Relaxed structures from a DFT study of these cases:
- an O vacancy with added F near the interface of amorphous SiO2 on amorphous InGaZnO4 (model 2)
- an O vacancy near the interface of amorphous SiO2 on amorphous InGaZnO4 (model 2)

They can include metastable forms and reference structures, such as a clean host or a free molecule. Learned potentials proposed many of the starting structures, and made any amorphous part.

A periodic cell (FGa20In20O149Si35Zn20, net moment 1 μB), relaxed in r2SCAN:
245
Lattice="11 0 0 0 11 0 0 0 26.7144" pbc="T T T"
O 6.988 1.465 0.134
In 8.412 5.837 0.128
In 10.996 9.03 0.069
O 3.502 9.057 0.146
Zn 9.017 1.143 0.236
O 7.242 3.981 0.516
Zn 10.701 3.518 0.63
O 6.699 6.959 0.735
O 6.805 9.543 0.918
O 9.748 10.528 0.987
Ga 2.541 10.524 1.118
Zn 5.959 0.271 1.168
O 9.707 7.763 1.244
Zn 2.651 7.564 1.256
O 3.95 6.242 1.681
O 4.222 0.04 1.812
O 9.51 2.392 1.768
Zn 2.329 2.548 1.765
O 1.426 9.175 1.81
O 0.998 4.062 2.021
O 9.065 5.313 2.103
O 1.605 0.844 2.153
In 8.49 9.206 2.269
Zn 10.683 6.551 2.375
Zn 10.544 0.726 2.458
In 7.872 3.428 2.576
In 5.709 6.661 2.592
O 3.565 3.342 2.922
O 1.474 6.832 2.93
In 2.834 5.243 3.194
O 6.571 1.935 3.27
O 7.464 7.628 3.455
Ga 4.535 10.243 3.481
O 8.922 10.806 3.531
O 6.727 5.051 3.637
Ga 1.605 8.583 3.647
O 3.509 8.738 3.703
O 6.342 10.175 3.749
In 0.05 3.621 3.825
Ga 8.471 5.963 3.854
Zn 4.803 2.381 4.005
O 0.138 1.636 4.242
Zn 1.892 0.822 4.282
Ga 7.337 0.654 4.42
O 9.112 4.06 4.4
O 4.425 6.254 4.419
O 10.053 6.729 4.418
O 3.835 0.624 4.488
O 0.889 10.011 4.618
O 1.549 4.639 5.074
Zn 6.868 8.668 5.116
Zn 10.062 0.09 5.153
Ga 5.712 5.136 5.332
Ga 3.699 7.708 5.46
O 1.776 7.778 5.541
O 8.605 1.346 5.629
O 4.559 3.623 5.583
O 5.01 9.01 5.961
Ga 2.76 3.603 6.131
In 0.236 6.331 6.119
O 6.639 6.732 6.128
O 8.29 9.569 6.096
O 6.155 0.965 6.212
O 2.34 1.788 6.28
In 9.009 3.243 6.411
O 7.018 4.225 6.42
In 4.278 0.077 6.508
Ga 1.066 9.477 6.466
O 10.957 10.966 6.937
O 3.963 6.665 7.036
O 9.531 5.308 7.133
Zn 7.836 0.384 7.274
Zn 6.123 2.681 7.264
Ga 7.711 5.792 7.338
O 2.668 9.881 7.259
Ga 0.87 1.478 7.417
O 10.865 3.012 7.411
O 10.853 8.31 7.446
Zn 5.548 7.75 7.492
Ga 9.036 8.833 7.571
O 2.801 4.096 7.894
O 8.028 2.261 8.127
O 1.06 6.091 8.19
Ga 2.961 5.929 8.363
O 8.188 7.407 8.377
O 4.404 0.615 8.581
Zn 10.962 4.514 8.638
O 8.365 10.13 8.778
Zn 3.327 2.488 8.866
O 5.398 3.052 9.013
O 1.642 1.429 9.095
O 7.176 5.243 9.091
O 5.401 8.728 9.068
Ga 0.656 7.804 9.225
In 3.52 9.709 9.164
O 2.571 7.739 9.56
Ga 8.59 2.704 9.799
O 4.143 5.728 9.824
Ga 8.707 6.174 9.823
Ga 5.638 4.632 9.931
O 0.514 9.567 10.03
Zn 9.855 10.569 9.978
O 9.936 1.502 10.199
O 9.487 4.383 10.152
O 10.332 7.058 10.258
In 7.054 8.955 10.267
In 5.262 1.318 10.423
Ga 0.673 1.993 10.527
O 3.676 2.623 10.852
O 1.034 3.8 10.877
O 7.35 2.171 11.104
Ga 3.688 7.09 11.114
O 3.5 10.603 11.058
O 7.884 7.129 11.196
O 6.116 10.613 11.336
O 8.763 9.746 11.511
Ga 2.742 3.912 11.654
In 1.575 10.116 11.74
O 5.873 4.739 11.78
Zn 10.574 4.689 11.9
O 5.289 7.843 11.879
O 0.896 1.092 12.109
O 2.956 5.695 12.234
In 9.663 7.951 12.243
O 2.707 8.278 12.292
In 7.711 0.429 12.379
Zn 6.895 3.38 12.674
In 4.439 9.658 12.72
In 6.685 6.42 12.768
O 10.757 6.293 12.889
Zn 1.456 7.037 13.115
O 0.297 9.066 13.324
O 2.636 3.413 13.443
O 6.224 1.797 13.499
O 10.338 3.446 13.623
O 8.059 4.722 13.568
O 2.436 10.51 13.819
O 8.96 0.709 13.906
In 0.98 2.108 13.881
O 8.158 7.588 13.859
In 3.503 5.098 14.223
O 5.559 10.44 14.252
O 5.296 6.248 14.453
Si 1.136 9.866 14.49
Si 9.173 4.077 14.577
Si 5.63 0.965 14.761
O 0.173 0.071 15.041
O 2.187 6.493 15.087
O 4.186 1.56 15.236
Si 9.535 10.977 15.183
Si 8.169 8.114 15.379
O 9.004 9.479 15.409
O 8.313 3.035 15.488
O 1.653 2.486 15.746
Si 5.315 7.26 15.742
O 4.032 8.252 15.703
O 9.873 5.003 15.758
O 1.438 8.922 15.779
O 6.613 8.172 15.861
Si 2.516 7.765 16.022
O 6.602 1.134 16.074
Si 3.187 2.436 16.117
O 3.902 4.009 16.165
O 9.197 0.778 16.544
Si 7.986 1.841 16.516
O 8.848 7.216 16.54
O 5.106 6.254 17.01
Si 9.395 5.814 17.06
Si 4.672 4.759 17.426
O 2.491 7.48 17.641
O 3.193 1.974 17.666
O 5.941 3.923 17.889
O 7.96 2.398 18.041
O 8.309 5.04 17.975
O 10.582 6.185 18.158
O 0.756 0.78 18.376
Si 7.417 3.817 18.547
Si 2.02 1.78 18.742
O 3.646 4.845 18.659
Si 2.707 7.944 19.133
O 1.388 3.188 19.246
O 9.866 9.764 19.243
O 3.047 9.456 19.446
Si 10.863 0.046 19.526
Si 10.759 6.47 19.712
F 1.102 7.598 19.717
O 2.871 1.093 19.95
O 3.497 6.987 20.104
O 7.381 3.875 20.158
Si 3.818 5.394 20.171
O 9.969 1.138 20.337
O 0.256 5.197 20.527
O 9.761 7.455 20.47
O 0.982 10.423 20.547
Si 2.571 10.624 20.52
Si 9.292 9.025 20.614
Si 1.313 3.934 20.676
O 5.3 5.308 20.711
O 7.709 9.044 20.967
O 2.728 4.625 21.065
Si 6.506 4.473 21.391
O 7.774 0.547 21.821
Si 9.396 0.615 21.776
O 0.966 2.829 21.779
O 9.848 10.006 21.819
O 3.205 10.485 21.957
O 5.827 3.287 22.24
Si 7.239 10.036 22.215
O 7.359 5.494 22.265
O 5.65 9.887 22.299
O 10.01 1.543 22.933
Si 4.406 10.623 23.024
Si 0.442 2.268 23.208
O 4.882 1.123 23.348
O 8.781 7.461 23.347
O 9.644 5.057 23.389
Si 8.27 5.923 23.539
Si 5.295 2.655 23.619
O 7.869 9.801 23.688
O 1.362 1.215 24.029
O 3.933 3.369 24.178
O 0.466 3.511 24.205
O 0.963 6.024 24.27
Si 8.867 8.71 24.389
O 3.868 9.927 24.357
Si 10.785 4.93 24.51
O 6.462 2.848 24.732
O 3.235 7.363 24.794
O 10.32 9.18 24.824
O 7.582 5.676 24.941
Si 2.073 6.393 25.395
O 5.585 8.387 25.448
Si 3.996 8.682 25.383
Si 1.202 1.272 25.67
Si 3.458 3.53 25.724
O 8.14 8.254 25.78
O 2.761 4.974 25.907
O 10.235 4.927 26.046
O 10.776 1.844 26.172
O 2.374 2.372 26.238
O 1.539 10.813 26.262
Si 6.38 2.927 26.365
O 4.769 3.186 26.649
O 1.308 7.167 26.583
Si 6.728 8.319 26.564

A periodic cell (FGa20In20O149Si35Zn20, charge -1), relaxed in r2SCAN:
245
Lattice="11 0 0 0 11 0 0 0 26.7144" pbc="T T T"
O 6.996 1.473 0.133
In 8.409 5.874 0.139
In 0.012 9.03 0.064
O 3.485 9.054 0.138
Zn 9.008 1.125 0.225
O 7.229 4.003 0.504
Zn 10.686 3.517 0.626
O 6.702 7.019 0.737
O 6.824 9.612 0.946
O 9.764 10.521 0.984
Ga 2.561 10.53 1.117
O 9.71 7.74 1.213
Zn 2.65 7.564 1.261
Zn 6.078 0.398 1.443
O 9.495 2.381 1.749
O 3.947 6.237 1.671
O 4.24 0.024 1.813
Zn 2.321 2.547 1.77
O 1.429 9.178 1.804
O 0.988 4.051 2.014
O 1.607 0.842 2.144
O 9.056 5.305 2.096
In 8.505 9.183 2.267
Zn 10.541 0.725 2.448
Zn 10.676 6.531 2.373
In 7.86 3.416 2.556
In 5.704 6.658 2.586
O 3.597 3.346 2.876
O 1.469 6.825 2.915
O 6.548 1.839 3.161
In 2.835 5.235 3.188
O 7.465 7.61 3.456
Ga 4.508 10.215 3.477
O 8.906 10.793 3.524
O 6.711 5.025 3.621
Ga 1.589 8.572 3.643
O 3.493 8.711 3.697
O 6.321 10.157 3.745
In 0.045 3.624 3.835
Ga 8.462 5.942 3.856
Zn 4.786 2.352 3.983
O 0.126 1.628 4.223
Zn 1.878 0.812 4.283
Ga 7.323 0.625 4.43
O 9.086 4.042 4.386
O 4.42 6.241 4.417
O 10.051 6.712 4.406
O 3.823 0.608 4.483
O 0.875 10.004 4.613
Zn 10.055 0.089 5.143
O 1.565 4.63 5.062
Zn 6.859 8.645 5.115
Ga 5.706 5.119 5.324
Ga 3.688 7.691 5.459
O 1.766 7.771 5.536
O 8.595 1.347 5.612
O 4.561 3.593 5.561
O 4.997 8.998 5.955
Ga 2.763 3.586 6.122
In 0.234 6.318 6.116
O 6.63 6.722 6.125
O 8.273 9.565 6.094
O 6.15 0.959 6.185
O 2.325 1.774 6.27
In 9.002 3.24 6.408
O 7.005 4.217 6.421
In 4.271 0.065 6.503
Ga 1.054 9.468 6.464
O 10.944 10.961 6.932
O 3.956 6.654 7.037
O 9.518 5.301 7.137
Zn 7.833 0.381 7.269
Zn 6.112 2.67 7.263
Ga 7.699 5.787 7.342
O 2.656 9.875 7.256
Ga 0.862 1.47 7.417
O 10.859 3.006 7.407
O 10.846 8.3 7.446
Zn 5.537 7.744 7.494
Ga 9.03 8.828 7.566
O 2.81 4.08 7.884
O 8.022 2.252 8.122
O 1.058 6.081 8.197
Ga 2.958 5.911 8.364
O 8.178 7.406 8.382
O 4.401 0.611 8.572
Zn 10.948 4.51 8.633
O 8.366 10.129 8.774
Zn 3.327 2.476 8.866
O 5.4 3.041 9.018
O 1.635 1.423 9.095
O 7.17 5.24 9.099
O 5.394 8.728 9.068
Ga 0.657 7.797 9.226
In 3.509 9.706 9.163
O 2.571 7.733 9.568
Ga 8.586 2.702 9.795
O 4.135 5.713 9.83
Ga 8.705 6.171 9.826
Ga 5.633 4.621 9.938
O 0.525 9.563 10.027
Zn 9.866 10.562 9.964
O 9.929 1.497 10.199
O 9.482 4.38 10.156
O 10.332 7.054 10.263
In 7.059 8.953 10.257
In 5.253 1.302 10.427
Ga 0.667 1.991 10.527
O 3.668 2.619 10.852
O 1.027 3.795 10.888
O 7.354 2.174 11.11
Ga 3.683 7.092 11.11
O 3.507 10.611 11.059
O 7.887 7.126 11.204
O 6.127 10.603 11.351
O 8.78 9.746 11.508
Ga 2.741 3.914 11.651
In 1.58 10.117 11.745
O 5.863 4.736 11.794
Zn 10.57 4.691 11.9
O 5.286 7.83 11.882
O 0.883 1.087 12.112
O 2.942 5.702 12.232
In 9.667 7.951 12.243
O 2.709 8.287 12.303
In 7.74 0.434 12.362
Zn 6.89 3.376 12.677
In 4.459 9.659 12.711
In 6.686 6.419 12.77
O 10.754 6.289 12.901
Zn 1.453 7.041 13.111
O 0.298 9.065 13.342
O 2.647 3.416 13.446
O 6.239 1.787 13.511
O 10.337 3.433 13.635
O 8.055 4.713 13.591
O 2.427 10.532 13.831
O 8.938 0.693 13.94
In 0.996 2.108 13.879
O 8.157 7.593 13.872
In 3.518 5.109 14.209
O 5.542 10.431 14.277
O 5.307 6.264 14.469
Si 1.135 9.873 14.5
Si 9.175 4.066 14.588
Si 5.635 0.959 14.767
O 0.169 0.07 15.064
O 2.195 6.496 15.093
O 4.195 1.57 15.241
Si 9.534 10.968 15.207
Si 8.171 8.111 15.392
O 9.02 9.466 15.448
O 8.321 3.032 15.517
O 4.037 8.26 15.73
O 1.66 2.494 15.752
O 9.884 4.994 15.767
Si 5.322 7.272 15.757
O 1.445 8.93 15.792
O 6.619 8.186 15.885
Si 2.519 7.767 16.026
O 6.599 1.129 16.09
Si 3.196 2.449 16.116
O 3.914 4.018 16.172
Si 7.984 1.832 16.531
O 9.194 0.767 16.571
O 8.835 7.198 16.552
O 5.118 6.265 17.028
Si 9.405 5.804 17.065
Si 4.682 4.767 17.43
O 2.484 7.473 17.647
O 3.204 1.985 17.668
O 5.952 3.936 17.901
O 8.337 5.024 17.996
O 7.952 2.387 18.061
O 10.595 6.192 18.157
O 0.763 0.788 18.366
Si 7.425 3.813 18.56
Si 2.025 1.789 18.733
O 3.654 4.849 18.665
Si 2.712 7.947 19.131
O 1.391 3.196 19.244
O 9.867 9.769 19.231
O 3.057 9.459 19.436
Si 10.867 0.051 19.511
Si 10.765 6.477 19.711
F 1.109 7.605 19.729
O 2.871 1.099 19.945
O 3.502 6.994 20.108
O 7.388 3.88 20.171
Si 3.824 5.401 20.174
O 9.979 1.146 20.321
O 0.26 5.204 20.528
O 9.763 7.462 20.464
O 0.987 10.42 20.528
Si 2.576 10.628 20.508
Si 9.294 9.033 20.605
Si 1.316 3.939 20.675
O 5.305 5.317 20.717
O 7.712 9.053 20.959
O 2.731 4.631 21.065
Si 6.51 4.481 21.4
O 7.774 0.559 21.787
Si 9.397 0.626 21.758
O 0.968 2.833 21.774
O 9.854 10.019 21.803
O 3.212 10.485 21.942
O 5.827 3.291 22.238
Si 7.243 10.051 22.205
O 7.357 5.504 22.275
O 5.655 9.891 22.295
O 10.003 1.556 22.915
Si 4.406 10.624 23.019
Si 0.436 2.275 23.204
O 4.883 1.125 23.335
O 8.757 7.495 23.345
O 9.65 5.1 23.387
Si 8.269 5.952 23.546
Si 5.297 2.656 23.619
O 7.887 9.844 23.674
O 1.355 1.22 24.019
O 3.934 3.369 24.17
O 0.449 3.523 24.192
O 0.981 6.026 24.261
O 3.853 9.925 24.34
Si 8.865 8.742 24.391
Si 10.788 4.948 24.51
O 6.468 2.849 24.723
O 3.262 7.361 24.79
O 10.33 9.185 24.812
O 7.587 5.707 24.948
Si 2.092 6.397 25.389
Si 4.001 8.694 25.385
O 5.595 8.445 25.459
Si 1.201 1.273 25.666
Si 3.462 3.528 25.72
O 8.133 8.318 25.783
O 2.773 4.975 25.898
O 10.234 4.94 26.042
O 10.77 1.842 26.157
O 2.369 2.378 26.22
O 1.548 10.819 26.255
Si 6.386 2.924 26.362
O 4.772 3.181 26.636
O 1.319 7.171 26.568
Si 6.73 8.397 26.588

A periodic cell (FGa20In20O149Si35Zn20, charge -1), relaxed in r2SCAN:
245
Lattice="11 0 0 0 11 0 0 0 26.7144" pbc="T T T"
O 6.983 1.462 0.143
In 8.412 5.811 0.122
O 3.506 9.046 0.139
In 10.987 9.027 0.067
Zn 9.024 1.152 0.237
O 7.25 3.969 0.541
Zn 10.717 3.514 0.631
O 6.717 6.936 0.751
O 6.786 9.51 0.907
O 9.741 10.533 0.988
Zn 5.915 0.22 1.056
Ga 2.54 10.513 1.117
Zn 2.649 7.554 1.242
O 9.707 7.78 1.265
O 3.952 6.24 1.685
O 4.222 0.037 1.804
O 9.519 2.395 1.776
Zn 2.341 2.541 1.755
O 1.427 9.167 1.81
O 1.009 4.059 2.025
O 9.076 5.318 2.11
O 1.614 0.838 2.162
In 8.478 9.22 2.268
Zn 10.686 6.562 2.378
Zn 10.55 0.725 2.458
In 7.885 3.43 2.593
In 5.71 6.665 2.597
O 3.558 3.334 2.939
O 1.478 6.83 2.933
In 2.835 5.24 3.194
O 6.586 1.972 3.329
O 7.465 7.637 3.459
Ga 4.55 10.251 3.478
O 8.928 10.814 3.535
O 6.735 5.061 3.641
Ga 1.615 8.583 3.646
O 3.52 8.745 3.701
In 0.056 3.62 3.824
O 6.355 10.182 3.752
Ga 8.476 5.974 3.854
Zn 4.808 2.387 4.02
O 0.145 1.637 4.246
Zn 1.9 0.825 4.283
Ga 7.346 0.661 4.434
O 9.124 4.064 4.409
O 4.425 6.255 4.42
O 10.056 6.738 4.427
O 3.845 0.623 4.493
O 0.9 10.011 4.619
O 1.548 4.643 5.077
Zn 6.875 8.675 5.12
Zn 10.068 0.089 5.157
Ga 5.717 5.137 5.332
Ga 3.705 7.711 5.461
O 1.781 7.778 5.541
O 8.617 1.345 5.647
O 4.558 3.633 5.593
O 5.016 9.012 5.958
Ga 2.758 3.611 6.138
In 0.235 6.333 6.13
O 6.638 6.731 6.122
O 8.3 9.571 6.097
O 6.162 0.963 6.224
O 2.344 1.794 6.28
In 9.02 3.246 6.423
O 7.024 4.223 6.412
In 4.286 0.076 6.518
Ga 1.074 9.479 6.468
O 10.969 10.97 6.935
O 3.965 6.673 7.04
O 9.536 5.306 7.131
Zn 7.841 0.39 7.292
Zn 6.13 2.685 7.27
Ga 7.719 5.794 7.327
O 2.676 9.879 7.264
Ga 0.876 1.483 7.422
O 10.878 3.021 7.419
O 10.857 8.316 7.445
Zn 5.557 7.75 7.492
Ga 9.037 8.839 7.579
O 2.797 4.109 7.897
O 8.026 2.272 8.135
O 1.057 6.096 8.194
Ga 2.958 5.945 8.37
O 8.19 7.403 8.359
O 4.403 0.62 8.589
Zn 10.982 4.508 8.674
O 8.36 10.13 8.784
Zn 3.326 2.503 8.874
O 5.385 3.059 9.007
O 5.408 8.748 9.05
O 1.65 1.434 9.097
O 7.17 5.248 9.072
Ga 0.65 7.814 9.232
In 3.525 9.713 9.178
O 2.562 7.749 9.567
Ga 8.582 2.704 9.815
O 4.137 5.743 9.827
Ga 8.699 6.175 9.817
Ga 5.631 4.643 9.918
O 0.49 9.573 10.037
Zn 9.827 10.579 10.012
O 9.944 1.512 10.172
O 9.476 4.387 10.158
O 10.32 7.062 10.246
In 7.026 8.957 10.295
In 5.25 1.331 10.438
Ga 0.675 2.002 10.525
O 1.03 3.818 10.848
O 3.668 2.641 10.859
O 7.34 2.156 11.107
Ga 3.674 7.088 11.14
O 3.488 10.6 11.068
O 7.875 7.133 11.181
O 6.09 10.619 11.334
O 8.734 9.75 11.525
Ga 2.73 3.924 11.672
O 5.889 4.742 11.749
In 1.56 10.125 11.741
Zn 10.574 4.688 11.917
O 5.285 7.863 11.865
O 0.887 1.106 12.104
In 9.663 7.954 12.24
O 2.959 5.698 12.255
O 2.694 8.28 12.306
In 7.647 0.412 12.429
Zn 6.893 3.389 12.669
In 6.683 6.418 12.759
In 4.399 9.647 12.763
O 10.776 6.307 12.873
Zn 1.455 7.064 13.208
O 0.292 9.076 13.315
O 6.181 1.831 13.5
O 2.589 3.426 13.45
O 8.069 4.731 13.522
O 10.333 3.457 13.617
O 8.174 7.589 13.832
O 2.421 10.533 13.804
O 8.967 0.748 13.878
In 0.958 2.102 13.897
O 5.589 10.469 14.221
In 3.45 5.102 14.278
O 5.295 6.212 14.399
Si 1.127 9.878 14.49
Si 9.155 4.088 14.565
Si 5.61 0.987 14.769
O 0.153 0.083 15.021
Si 9.514 0.008 15.168
O 2.168 6.516 15.157
O 4.157 1.543 15.25
O 8.27 3.039 15.439
Si 8.179 8.119 15.356
O 8.955 9.52 15.361
O 4.048 8.252 15.541
O 9.826 5.008 15.746
Si 5.311 7.243 15.682
O 1.632 2.444 15.761
O 6.618 8.141 15.811
O 1.446 8.941 15.759
O 6.586 1.152 16.072
Si 2.554 7.818 16.072
Si 3.16 2.409 16.155
O 3.842 3.99 16.176
O 9.18 0.815 16.524
Si 7.965 1.876 16.511
O 8.9 7.257 16.505
O 5.091 6.212 16.919
Si 9.351 5.823 17.06
Si 4.599 4.766 17.437
O 3.192 1.963 17.702
O 2.666 7.713 17.679
O 5.831 3.888 17.922
O 8.136 5.101 17.855
O 7.934 2.461 18.02
O 10.5 6.075 18.173
O 0.806 0.733 18.352
Si 7.337 3.867 18.522
O 3.573 4.966 18.642
Si 2.009 1.778 18.782
Si 3.792 8.201 18.812
O 1.368 3.192 19.235
O 9.89 9.71 19.223
O 3.494 9.677 19.423
Si 10.981 10.91 19.497
Si 10.769 6.392 19.734
F 1.119 7.194 19.811
O 2.808 1.152 20.044
O 7.331 3.95 20.132
O 3.66 7.172 20.08
Si 3.72 5.564 20.152
O 10.159 1.036 20.355
O 9.689 7.375 20.436
O 1.138 10.198 20.398
O 10.969 4.999 20.538
Si 2.698 10.599 20.482
Si 9.327 8.947 20.587
Si 1.224 3.965 20.652
O 5.16 5.233 20.758
O 2.543 4.852 20.992
O 7.74 9.039 20.958
Si 6.433 4.484 21.38
O 7.892 0.525 21.796
Si 9.52 0.527 21.761
O 1.062 2.839 21.798
O 9.928 9.911 21.804
O 3.212 10.529 21.99
O 5.857 3.245 22.245
Si 7.287 10.042 22.184
O 7.274 5.501 22.285
O 5.692 9.945 22.276
O 10.111 1.464 22.928
Si 4.432 10.631 23.022
Si 0.507 2.255 23.189
O 4.907 1.115 23.43
O 9.58 5.008 23.411
O 8.774 7.427 23.362
Si 8.221 5.903 23.539
Si 5.314 2.655 23.631
O 7.888 9.788 23.675
O 1.435 1.236 24.053
O 3.953 3.381 24.191
O 0.442 3.486 24.209
O 0.918 6.007 24.279
Si 8.87 8.691 24.377
O 3.92 9.902 24.355
Si 10.749 4.899 24.499
O 6.476 2.869 24.752
O 3.199 7.357 24.79
O 10.322 9.159 24.827
O 7.544 5.677 24.956
Si 2.039 6.383 25.387
Si 3.994 8.656 25.372
O 5.573 8.309 25.457
Si 1.224 1.276 25.678
Si 3.466 3.539 25.728
O 8.143 8.248 25.78
O 2.746 4.972 25.908
O 10.22 4.903 26.05
O 10.797 1.836 26.194
O 2.391 2.377 26.268
O 1.545 10.812 26.268
Si 6.38 2.932 26.378
O 1.29 7.155 26.59
Si 6.73 8.278 26.555
O 4.772 3.202 26.667

A periodic cell (FGa20In20O149Si35Zn20, net moment 1 μB), relaxed in r2SCAN:
245
Lattice="11 0 0 0 11 0 0 0 26.7144" pbc="T T T"
In 8.402 5.794 0.108
In 10.986 9.034 0.07
O 3.513 9.052 0.146
Zn 9.026 1.164 0.243
O 6.983 1.462 0.158
Zn 10.724 3.521 0.627
O 7.25 3.963 0.552
O 6.72 6.923 0.759
O 6.782 9.495 0.912
Zn 5.895 0.192 1.001
O 9.739 10.546 0.997
Ga 2.542 10.515 1.119
Zn 2.654 7.559 1.238
O 9.717 7.805 1.291
Zn 2.352 2.546 1.742
O 3.953 6.244 1.694
O 4.225 0.045 1.805
O 9.535 2.409 1.796
O 1.435 9.171 1.82
O 1.017 4.071 2.027
O 9.079 5.328 2.11
O 1.621 0.844 2.172
In 8.476 9.232 2.269
Zn 10.694 6.568 2.369
Zn 10.559 0.726 2.458
In 7.889 3.437 2.597
In 5.714 6.663 2.599
O 1.479 6.833 2.946
O 3.535 3.329 2.971
In 2.831 5.244 3.193
O 6.594 1.997 3.364
O 7.462 7.643 3.464
Ga 4.557 10.261 3.475
O 8.931 10.819 3.544
O 6.744 5.069 3.647
Ga 1.622 8.588 3.647
O 3.526 8.754 3.714
In 0.051 3.611 3.805
Ga 8.482 5.985 3.848
O 6.359 10.189 3.764
Zn 4.811 2.393 4.03
Zn 1.908 0.83 4.278
O 0.151 1.639 4.258
Ga 7.353 0.667 4.438
O 9.136 4.07 4.414
O 4.427 6.257 4.422
O 10.057 6.742 4.436
O 3.851 0.626 4.5
O 0.908 10.013 4.625
O 1.532 4.642 5.083
Zn 6.876 8.682 5.122
Zn 10.075 0.093 5.159
Ga 5.72 5.141 5.334
Ga 3.709 7.715 5.463
O 1.783 7.777 5.55
O 4.557 3.643 5.603
O 8.621 1.345 5.656
O 5.021 9.014 5.97
Ga 2.754 3.617 6.138
In 0.237 6.335 6.128
O 6.639 6.732 6.126
O 8.3 9.574 6.103
O 6.163 0.966 6.237
O 2.35 1.799 6.287
In 9.023 3.247 6.422
O 7.031 4.224 6.41
In 4.291 0.076 6.52
Ga 1.079 9.48 6.47
O 10.973 10.971 6.938
O 3.966 6.675 7.04
O 9.542 5.308 7.128
Zn 7.845 0.391 7.295
Zn 6.135 2.69 7.267
Ga 7.724 5.795 7.323
O 2.68 9.882 7.268
Ga 0.878 1.484 7.421
O 10.877 3.021 7.423
O 10.858 8.32 7.447
Zn 5.561 7.747 7.494
Ga 9.039 8.841 7.582
O 2.79 4.114 7.898
O 8.026 2.274 8.137
O 1.054 6.098 8.188
Ga 2.956 5.951 8.368
O 8.194 7.401 8.356
O 4.407 0.617 8.593
Zn 10.986 4.507 8.676
O 8.357 10.127 8.789
Zn 3.323 2.506 8.87
O 5.381 3.065 9
O 1.652 1.434 9.095
O 7.169 5.248 9.066
O 5.408 8.736 9.056
Ga 0.646 7.816 9.231
In 3.53 9.71 9.178
O 2.556 7.751 9.561
Ga 8.582 2.701 9.817
O 4.134 5.747 9.825
Ga 8.696 6.174 9.815
Ga 5.63 4.648 9.913
O 0.477 9.571 10.04
Zn 9.815 10.581 10.024
O 9.945 1.513 10.171
O 9.475 4.386 10.153
O 10.317 7.06 10.242
In 7.023 8.957 10.298
In 5.259 1.342 10.43
Ga 0.677 2 10.523
O 1.031 3.818 10.839
O 3.671 2.639 10.854
O 7.333 2.152 11.102
Ga 3.674 7.082 11.143
O 3.48 10.587 11.065
O 7.868 7.132 11.174
O 6.08 10.625 11.316
O 8.718 9.746 11.528
Ga 2.728 3.917 11.67
O 5.891 4.742 11.74
In 1.553 10.12 11.737
Zn 10.572 4.683 11.916
O 5.282 7.865 11.869
O 0.894 1.106 12.101
In 9.656 7.951 12.24
O 2.963 5.689 12.256
O 2.688 8.269 12.299
In 7.617 0.401 12.446
Zn 6.898 3.39 12.665
In 6.681 6.414 12.757
In 4.381 9.642 12.769
O 10.773 6.306 12.864
Zn 1.453 7.056 13.206
O 0.285 9.075 13.299
O 2.583 3.417 13.444
O 6.163 1.841 13.49
O 8.072 4.735 13.505
O 10.332 3.461 13.608
O 8.167 7.584 13.823
O 2.421 10.515 13.796
O 8.971 0.75 13.855
In 0.947 2.099 13.897
O 5.6 10.477 14.195
In 3.442 5.085 14.282
O 5.285 6.196 14.39
Si 1.121 9.87 14.48
Si 9.153 4.092 14.559
Si 5.602 0.993 14.762
O 0.15 0.08 15.005
O 2.172 6.511 15.147
Si 9.508 0.009 15.153
O 4.146 1.532 15.248
Si 8.175 8.116 15.349
O 8.941 9.524 15.337
O 8.262 3.038 15.418
O 4.046 8.248 15.527
O 9.82 5.01 15.74
Si 5.304 7.231 15.67
O 1.436 8.928 15.743
O 1.626 2.443 15.755
O 6.612 8.127 15.798
O 6.584 1.154 16.058
Si 2.553 7.814 16.062
Si 3.152 2.402 16.157
O 3.839 3.985 16.168
O 9.177 0.819 16.505
Si 7.963 1.881 16.499
O 8.905 7.262 16.494
O 5.071 6.215 16.916
Si 9.347 5.826 17.058
Si 4.592 4.763 17.435
O 3.181 1.961 17.702
O 2.664 7.721 17.669
O 8.124 5.108 17.843
O 5.829 3.888 17.91
O 7.935 2.467 18.005
O 10.493 6.075 18.172
O 0.798 0.733 18.357
Si 7.334 3.87 18.515
O 3.566 4.958 18.639
Si 2.001 1.777 18.789
Si 3.752 8.201 18.825
O 1.362 3.191 19.241
O 9.882 9.713 19.231
O 3.488 9.676 19.431
Si 10.974 10.912 19.506
Si 10.765 6.393 19.734
F 1.118 7.192 19.799
O 2.805 1.15 20.047
O 7.328 3.947 20.125
O 3.665 7.159 20.071
Si 3.718 5.552 20.152
O 10.156 1.037 20.368
O 9.689 7.376 20.439
O 1.132 10.196 20.403
O 10.966 5.002 20.54
Si 2.691 10.6 20.491
Si 9.324 8.948 20.595
Si 1.218 3.965 20.657
O 5.158 5.223 20.753
O 2.539 4.85 20.994
O 7.737 9.037 20.968
Si 6.435 4.48 21.377
O 7.891 0.523 21.815
Si 9.519 0.526 21.775
O 1.057 2.843 21.806
O 9.925 9.909 21.815
O 3.207 10.527 21.997
Si 7.284 10.039 22.194
O 5.864 3.247 22.253
O 7.279 5.503 22.275
O 5.688 9.946 22.282
O 10.112 1.461 22.943
Si 4.429 10.633 23.026
Si 0.506 2.256 23.196
O 4.9 1.119 23.434
O 9.577 4.997 23.415
O 8.783 7.418 23.371
Si 8.22 5.896 23.534
Si 5.314 2.655 23.634
O 7.878 9.774 23.688
O 1.438 1.239 24.063
O 3.956 3.386 24.199
O 0.444 3.485 24.223
O 0.913 6.01 24.287
Si 8.87 8.683 24.382
O 3.925 9.906 24.365
Si 10.747 4.897 24.501
O 6.472 2.861 24.763
O 3.191 7.36 24.801
O 10.317 9.163 24.838
O 7.533 5.665 24.949
Si 2.033 6.384 25.395
Si 3.994 8.656 25.375
O 5.571 8.298 25.464
Si 1.224 1.279 25.684
Si 3.466 3.544 25.733
O 8.149 8.226 25.79
O 2.741 4.974 25.92
O 10.216 4.906 26.055
O 10.798 1.841 26.21
O 2.391 2.38 26.282
O 1.54 10.815 26.279
Si 6.376 2.929 26.385
O 1.286 7.155 26.603
Si 6.731 8.262 26.556
O 4.769 3.204 26.681
